Relaxed point defects in Hg2Ge2As3P (C2)

Each is one defect in a periodic cell, named by the atoms that it adds and removes. Nearby atoms may have rearranged, and its site needn't be the most stable one. Unless it was free, the lattice is the bulk crystal's, which may come from another functional.

One Ge vacancy (As24Ge15Hg16P8), relaxed in r2SCAN+rVV10:
63
Lattice="0 -11.8077 0 -9.9108 5.9039 -5.243 5.3727 -5.9039 -10.4284" pbc="T T T"
As -4.51 -4.265 -15.653
As -2.136 -13.132 -14.292
As -3.872 -8.641 -13.874
Ge -3.892 -2.91 -13.706
P -5.834 -7.602 -13.054
P -5.822 -1.694 -13.063
Ge -1.234 -5.977 -12.601
Ge -1.481 -11.656 -12.452
As -3.38 -10.172 -11.979
As -3.122 -4.479 -11.991
Hg -5.202 -5.891 -11.272
Hg -5.353 0.036 -11.272
Hg 1.002 -8.946 -11.202
Hg 1.026 -14.665 -11.13
As -0.944 -13.035 -10.485
As -0.843 -7.156 -10.471
As 5.271 -16.076 -10.409
As -7.14 -4.262 -10.449
As -7.233 1.686 -10.414
Hg -2.801 -8.785 -9.778
Hg 3.402 -6.025 -9.664
Hg -2.804 -3 -9.744
Hg 3.494 -11.879 -9.639
As -4.799 -1.382 -9.095
As 1.524 -10.273 -9
As -4.802 -7.23 -9.006
As 1.49 -4.35 -9.004
Ge -0.375 -11.719 -8.493
Ge -6.63 -8.741 -8.468
Ge -0.378 -5.818 -8.474
Ge -6.587 -2.919 -8.461
P -2.26 -10.446 -7.903
P -2.278 -4.578 -7.839
P -8.515 -1.696 -7.829
P -8.495 4.318 -7.781
Ge 2.136 -14.7 -7.159
Ge 2.183 -8.803 -7.157
Ge -4.113 0.073 -7.241
Ge -4.203 -5.759 -7.139
As 0.263 -13.197 -6.65
As 0.321 -7.302 -6.648
As -5.879 1.638 -6.617
As -5.876 -4.086 -6.443
Hg -7.985 0.172 -6.3
Hg -1.709 -8.857 -6.018
Hg -7.894 -5.685 -6.047
Hg -1.765 -2.95 -5.973
As -3.567 -7.134 -5.221
As -3.689 -1.265 -5.221
Hg 0.87 -11.851 -4.457
Hg 0.785 -5.954 -4.432
Hg -5.459 -8.779 -4.334
Hg -5.949 -2.064 -3.891
As -1.109 -10.228 -3.837
As -1.163 -4.314 -3.805
Ge -3.105 -5.702 -3.296
Ge -2.966 0.123 -3.308
P -5.062 -4.432 -2.772
P -4.805 1.373 -2.56
Ge -0.555 -8.777 -1.954
Ge -0.481 -2.86 -1.955
As -2.387 -7.213 -1.478
As -2.386 -1.42 -1.476
